Relaxed structures from a DFT study of N on O's site in amorphous In-Ga-Zn oxide (In:Ga:Zn = 5:1:6)

They can include metastable forms and reference structures, such as a clean host or a free molecule. Learned potentials proposed many of the starting structures, and made any amorphous part.

A periodic cell (Ga6In30NO89Zn36, net moment 1 μB), relaxed in HSE06:
162
Lattice="12.7649 0 0 0 12.7649 0 0 0 12.7649" pbc="T T T"
In 11.338 0.289 0.056
O 12.14 7.534 0.082
O 3.396 0.862 0.167
O 3.383 4.426 0.209
Zn 7.105 8.279 0.422
O 7.202 10.36 0.517
Ga 1.794 12.682 0.485
O 8.537 6.898 0.717
Zn 10.262 7.802 0.652
O 9.308 12.574 0.706
O 5.264 7.018 0.754
Zn 3.433 7.727 0.875
Zn 9.088 2.442 1.064
O 0.106 4.793 1.118
O 11.116 2.032 1.35
O 9.687 4.327 1.313
O 3.924 9.679 1.47
Zn 6.548 1.288 1.617
Ga 11.418 3.841 1.744
Zn 2.12 4.424 1.719
O 5.013 2.494 1.845
O 10.082 9.541 1.785
O 5.294 12.465 1.797
O 2.212 6.534 1.869
O 0.631 9.254 1.94
In 0.172 7.008 2.029
O 11.931 12.296 2.086
O 2.239 12.281 2.217
In 5.897 10.506 2.326
O 10.88 6.671 2.51
Ga 5.878 6.975 2.513
O 6.776 8.577 2.491
In 3.571 1.079 2.563
O 8.069 1.679 2.61
N 6.869 5.389 2.551
In 8.924 5.795 2.629
Zn 8.853 12.511 2.655
O 2.271 2.768 2.772
Zn 5.81 3.875 2.785
In 11.889 10.445 2.914
In 2.576 10.281 2.993
Zn 8.602 9.177 3.114
In 11.778 1.221 3.295
O 7.785 11.027 3.432
O 11.697 3.377 3.525
Zn 2.71 6.732 3.772
O 4.707 6.913 3.856
O 4.507 10.593 4.051
O 9.911 0.564 4.228
O 0.327 7.193 4.213
O 8.811 7.5 4.237
O 0.887 10.714 4.25
O 8.925 4.181 4.297
O 2.672 8.604 4.406
Zn 8.65 2.116 4.484
In 10.94 7.436 4.495
O 11.149 9.541 4.577
O 3.769 1.068 4.655
O 5.716 3.858 4.705
O 2.443 5.01 4.655
O 0.445 1.174 4.838
In 2.244 2.781 4.872
Ga 10.662 4 4.916
Zn 0.869 8.89 5.094
In 4.605 8.473 5.259
O 11.382 5.557 5.427
Zn 7.336 11.088 5.353
Zn 7.395 4.479 5.516
Zn 0.696 5.449 5.533
Zn 0.666 12.127 5.543
Zn 4.244 4.989 5.594
In 5.468 1.917 5.706
In 4.163 11.857 5.706
O 6.088 12.591 5.838
O 6.617 9.093 5.887
O 10.511 2.643 6.136
Zn 9.901 12.651 6.066
O 7.516 2.348 6.162
O 0.887 3.479 6.247
Zn 12.363 2 6.418
In 8.268 7.805 6.381
O 8.97 10.886 6.441
O 3.955 3.123 6.527
O 4.24 6.687 6.483
O 10.377 7.958 6.587
O 11.733 12.044 6.582
In 11.064 9.982 6.671
O 2.268 12.035 6.717
O 7.511 5.881 6.807
O 4.17 9.951 6.826
O 0.448 9.233 7.011
Zn 11.204 6.315 7.281
O 0.385 5.846 7.511
In 2.324 9.955 7.796
In 5.998 9.39 7.918
O 9.413 0.28 8.02
Zn 10.493 3.327 8.011
O 4.333 0.701 8.195
In 7.846 1.705 8.161
O 9.998 5.191 8.165
In 1.012 3.93 8.313
Zn 0.454 7.609 8.295
Ga 2.471 0.192 8.397
O 12.175 2.486 8.39
O 8.093 8.821 8.372
In 3.836 6.534 8.474
In 7.863 4.95 8.643
Zn 11.384 12.515 8.57
In 4.152 2.813 8.657
O 2.3 8.038 8.745
In 8.617 11.075 8.652
O 6.32 3.474 8.773
O 2.949 4.642 8.766
O 10.701 10.56 8.755
O 2.091 1.93 8.92
O 5.204 7.939 8.989
O 6.526 11.042 8.965
O 8.954 3.107 9.207
O 2.744 11.317 9.3
O 0.385 12.608 9.337
O 11.566 7.444 9.376
Zn 5.407 12.508 9.444
O 6.913 0.971 9.849
Zn 10.325 6.062 9.901
Zn 8.116 8.059 10.198
O 8.366 6.13 10.288
In 11.162 9.277 10.295
In 0.302 1.714 10.351
Zn 1.172 11.273 10.466
O 0.789 3.773 10.603
O 4.413 5.972 10.639
O 0.473 9.418 10.645
Zn 1.869 8.009 10.67
O 4.384 2.925 10.809
O 11.086 1.296 10.945
In 6.576 2.799 10.948
Zn 10.059 2.915 10.89
In 2.787 4.654 10.943
Zn 4.954 7.832 10.899
O 8.484 11.411 10.873
O 1.465 6.263 11.219
O 6.643 8.599 11.317
Zn 6.711 10.548 11.271
O 10.637 4.8 11.361
O 4.92 11.438 11.423
O 9.599 8.741 11.517
Zn 8.178 0.436 11.568
In 12.543 5.404 11.847
O 3.331 8.475 11.809
O 8.571 2.305 11.966
O 6.796 4.427 12.194
Zn 8.508 5.362 12.226
O 11.392 10.891 12.154
Zn 3.606 10.272 12.338
O 0.572 0.861 12.357
O 6.327 1.112 12.441
Zn 5.206 5.428 12.396
O 1.785 11.054 12.358
In 0.172 9.608 12.74
Ga 4.985 12.693 12.716
Zn 4.107 2.673 12.76
In 9.296 10.566 12.761

A periodic cell (Ga6In30NO89Zn36, charge -1), relaxed in r2SCAN:
162
Lattice="12.7649 0 0 0 12.7649 0 0 0 12.7649" pbc="T T T"
In 11.341 0.265 0.038
Zn 4.148 2.696 0.009
In 9.273 10.56 0.008
O 12.112 7.537 0.068
O 3.408 0.887 0.183
O 3.409 4.445 0.227
Zn 7.08 8.258 0.426
O 7.168 10.386 0.495
Ga 1.804 12.691 0.507
O 8.532 6.866 0.631
Zn 10.236 7.799 0.645
O 9.312 12.575 0.721
O 5.327 6.984 0.801
Zn 3.5 7.708 0.945
Zn 9.108 2.404 1.042
O 0.111 4.808 1.088
O 9.727 4.284 1.225
O 11.14 2.01 1.332
O 3.935 9.682 1.48
Zn 6.574 1.334 1.625
Ga 11.451 3.819 1.726
O 5.053 2.558 1.843
Zn 2.161 4.45 1.752
O 10.084 9.544 1.798
O 5.313 12.498 1.823
O 2.22 6.529 1.881
In 0.16 6.971 2.015
O 0.644 9.233 1.957
O 11.989 12.288 2.043
O 2.26 12.289 2.233
In 5.897 10.51 2.336
In 8.903 5.723 2.502
O 10.835 6.661 2.485
O 6.821 8.594 2.464
In 3.607 1.103 2.568
O 8.104 1.686 2.612
Ga 5.96 6.956 2.586
Zn 8.852 12.527 2.675
O 2.274 2.775 2.765
Zn 5.872 3.957 2.755
In 11.88 10.447 2.909
N 6.936 5.475 3.035
In 2.564 10.274 3.013
Zn 8.604 9.208 3.142
In 11.802 1.207 3.287
O 7.787 11.05 3.445
O 11.759 3.372 3.51
O 4.592 7.106 3.73
Zn 2.65 6.769 3.817
O 4.498 10.582 4.063
O 9.938 0.548 4.218
O 0.321 7.167 4.193
O 0.87 10.756 4.246
O 8.979 4.129 4.271
O 8.829 7.635 4.301
Zn 8.63 2.152 4.517
In 10.92 7.407 4.492
O 2.591 8.643 4.496
O 11.258 9.508 4.615
O 3.767 1.041 4.667
O 5.639 3.79 4.716
O 2.432 5.009 4.653
O 0.48 1.175 4.838
In 2.243 2.76 4.886
Ga 10.682 3.962 4.905
Zn 7.254 5.034 4.976
Zn 0.771 8.915 5.099
In 4.585 8.51 5.253
O 11.399 5.53 5.416
Zn 7.324 11.101 5.371
Zn 0.691 5.432 5.518
Zn 4.232 4.92 5.608
Zn 0.654 12.132 5.557
In 5.496 1.917 5.716
In 4.132 11.861 5.726
O 6.603 9.15 5.896
O 6.067 12.532 5.894
O 10.538 2.59 6.129
Zn 9.892 12.684 6.073
O 7.549 2.127 6.162
O 0.857 3.474 6.255
Zn 12.375 1.95 6.436
O 4.251 6.653 6.438
In 8.297 7.896 6.392
O 8.985 10.879 6.441
O 3.889 3.076 6.545
O 10.423 7.955 6.64
O 11.735 12.082 6.603
O 7.502 5.953 6.663
In 11.078 9.997 6.703
O 2.23 12.023 6.748
O 4.15 9.949 6.855
O 0.419 9.224 7.051
Zn 11.223 6.29 7.256
O 0.389 5.854 7.511
In 2.295 9.947 7.809
In 5.979 9.414 7.929
Zn 10.466 3.28 7.989
O 9.447 0.258 8.056
O 9.986 5.158 8.091
O 4.301 0.671 8.22
In 7.821 1.639 8.153
In 0.993 3.933 8.316
Zn 0.436 7.6 8.336
Ga 2.434 0.177 8.431
O 12.157 2.455 8.401
In 3.847 6.517 8.445
O 8.102 8.855 8.395
In 7.828 4.927 8.456
Zn 11.381 12.546 8.611
In 4.138 2.798 8.662
O 6.286 3.459 8.73
In 8.629 11.063 8.677
O 2.936 4.643 8.779
O 2.303 8.016 8.753
O 10.729 10.565 8.789
O 2.074 1.934 8.95
O 5.233 7.907 8.984
O 6.512 11.031 9.045
O 8.919 3.092 9.18
O 2.772 11.295 9.333
O 0.419 12.588 9.33
O 11.593 7.393 9.47
Zn 5.348 12.485 9.489
Zn 10.265 6.046 9.822
O 6.882 0.95 9.864
O 8.312 6.101 10.171
Zn 8.101 8.032 10.195
In 11.167 9.267 10.332
In 0.312 1.717 10.357
Zn 1.191 11.265 10.486
O 0.756 3.801 10.601
O 4.439 5.953 10.65
O 0.506 9.409 10.642
Zn 1.912 8.009 10.684
O 4.382 2.924 10.819
Zn 10.056 2.891 10.839
O 11.081 1.259 10.903
In 6.589 2.817 10.917
Zn 4.962 7.806 10.899
O 8.501 11.416 10.884
In 2.783 4.662 10.965
Zn 6.704 10.547 11.246
O 10.576 4.796 11.309
O 1.474 6.282 11.26
O 6.639 8.594 11.318
O 4.908 11.454 11.427
O 9.565 8.729 11.52
Zn 8.157 0.429 11.562
In 12.492 5.453 11.805
O 3.363 8.457 11.848
O 8.589 2.285 11.941
Zn 8.545 5.34 12.121
O 11.394 10.86 12.143
O 6.825 4.421 12.2
O 0.583 0.854 12.345
Zn 5.239 5.429 12.415
Zn 3.627 10.266 12.355
O 1.804 11.056 12.374
O 6.338 1.128 12.453
In 0.204 9.593 12.748
Ga 4.998 12.701 12.736

A periodic cell (Ga6In30NO89Zn36, charge -1), relaxed in HSE06:
162
Lattice="12.7649 0 0 0 12.7649 0 0 0 12.7649" pbc="T T T"
Zn 4.152 2.692 0.001
In 9.288 10.572 0
In 11.355 0.271 0.059
O 12.12 7.535 0.086
O 3.412 0.885 0.18
O 3.392 4.435 0.207
Zn 7.077 8.261 0.433
O 7.194 10.377 0.507
Ga 1.816 12.688 0.499
O 8.538 6.866 0.618
Zn 10.242 7.81 0.655
O 9.32 12.58 0.711
O 5.321 6.972 0.818
Zn 3.502 7.713 0.947
Zn 9.126 2.393 1.043
O 0.109 4.799 1.099
O 9.758 4.261 1.242
O 11.157 1.994 1.363
O 3.932 9.686 1.485
Zn 6.56 1.337 1.611
Ga 11.468 3.798 1.748
Zn 2.151 4.446 1.737
O 5.051 2.561 1.849
O 10.084 9.554 1.794
O 5.314 12.491 1.812
O 2.206 6.532 1.878
O 0.631 9.242 1.949
In 0.153 6.98 2.022
O 11.958 12.283 2.081
O 2.277 12.292 2.222
In 5.894 10.513 2.334
In 8.906 5.699 2.461
O 10.818 6.662 2.492
O 6.805 8.599 2.462
In 3.606 1.109 2.564
O 8.091 1.68 2.6
Ga 5.967 6.955 2.597
Zn 8.846 12.532 2.671
O 2.288 2.777 2.772
Zn 5.875 3.951 2.788
In 11.892 10.441 2.915
N 6.958 5.478 3.026
In 2.572 10.279 3.01
Zn 8.594 9.218 3.131
In 11.787 1.197 3.315
O 7.768 11.057 3.443
O 11.764 3.358 3.528
Zn 2.666 6.756 3.802
O 4.617 7.08 3.763
O 4.489 10.585 4.054
O 9.924 0.554 4.229
O 0.308 7.162 4.179
O 0.891 10.756 4.236
O 8.981 4.114 4.273
O 8.83 7.679 4.326
Zn 8.62 2.149 4.516
In 10.907 7.406 4.486
O 2.602 8.633 4.471
O 11.293 9.492 4.613
O 3.771 1.059 4.656
O 5.66 3.79 4.74
O 2.444 5.005 4.66
O 0.469 1.169 4.846
In 2.257 2.761 4.879
Ga 10.68 3.965 4.905
Zn 7.278 5.046 4.972
Zn 0.776 8.908 5.076
In 4.569 8.492 5.267
O 11.396 5.534 5.404
Zn 7.303 11.096 5.371
Zn 0.695 5.425 5.518
Zn 4.234 4.918 5.627
Zn 0.663 12.126 5.558
In 5.497 1.912 5.723
In 4.119 11.853 5.701
O 6.578 9.141 5.907
O 6.032 12.53 5.883
O 10.554 2.606 6.135
Zn 9.892 12.651 6.07
O 7.542 2.082 6.174
O 0.9 3.469 6.258
Zn 12.39 1.984 6.433
In 8.29 7.908 6.394
O 8.975 10.866 6.436
O 4.245 6.652 6.466
O 3.915 3.063 6.561
O 10.415 7.956 6.629
O 11.731 12.034 6.589
O 7.519 5.962 6.668
In 11.079 9.972 6.694
O 2.251 12.04 6.745
O 4.133 9.944 6.844
O 0.44 9.223 7.037
Zn 11.219 6.289 7.244
O 0.387 5.838 7.507
In 2.296 9.943 7.809
In 5.967 9.42 7.924
Zn 10.485 3.295 7.988
O 9.447 0.235 8.057
O 9.985 5.163 8.087
In 7.858 1.645 8.158
O 4.313 0.684 8.263
In 1.01 3.928 8.319
Zn 0.447 7.59 8.314
Ga 2.463 0.18 8.431
O 12.178 2.487 8.405
In 7.841 4.928 8.449
O 8.085 8.858 8.385
In 3.837 6.527 8.462
Zn 11.382 12.494 8.582
In 4.143 2.801 8.671
O 6.304 3.479 8.745
In 8.626 11.05 8.668
O 2.941 4.641 8.779
O 2.298 8.021 8.764
O 10.713 10.532 8.776
O 2.074 1.92 8.953
O 5.203 7.937 8.981
O 6.522 11.035 9.012
O 8.938 3.099 9.17
O 2.725 11.293 9.322
O 11.584 7.408 9.423
O 0.374 12.597 9.353
Zn 5.4 12.501 9.489
Zn 10.283 6.043 9.815
O 6.913 0.971 9.857
O 8.319 6.115 10.145
Zn 8.097 8.046 10.19
In 11.169 9.249 10.315
In 0.299 1.717 10.358
Zn 1.157 11.271 10.492
O 0.773 3.782 10.611
O 4.404 5.976 10.643
Zn 1.894 8.003 10.696
O 0.482 9.406 10.665
O 4.391 2.937 10.811
In 6.588 2.822 10.908
Zn 10.044 2.916 10.862
Zn 4.948 7.829 10.892
O 8.49 11.415 10.881
O 11.09 1.31 10.966
In 2.773 4.662 10.956
O 1.445 6.264 11.226
O 10.597 4.819 11.305
O 6.636 8.59 11.322
Zn 6.711 10.543 11.272
O 4.915 11.442 11.443
O 9.58 8.745 11.511
Zn 8.167 0.439 11.562
In 12.503 5.42 11.827
O 8.569 2.302 11.947
O 3.35 8.455 11.852
Zn 8.487 5.391 12.071
O 6.8 4.436 12.168
O 11.395 10.878 12.159
O 0.589 0.841 12.348
O 6.322 1.133 12.438
Zn 5.21 5.436 12.404
Zn 3.608 10.262 12.357
O 1.792 11.052 12.377
Ga 4.997 12.701 12.733
In 0.18 9.603 12.755
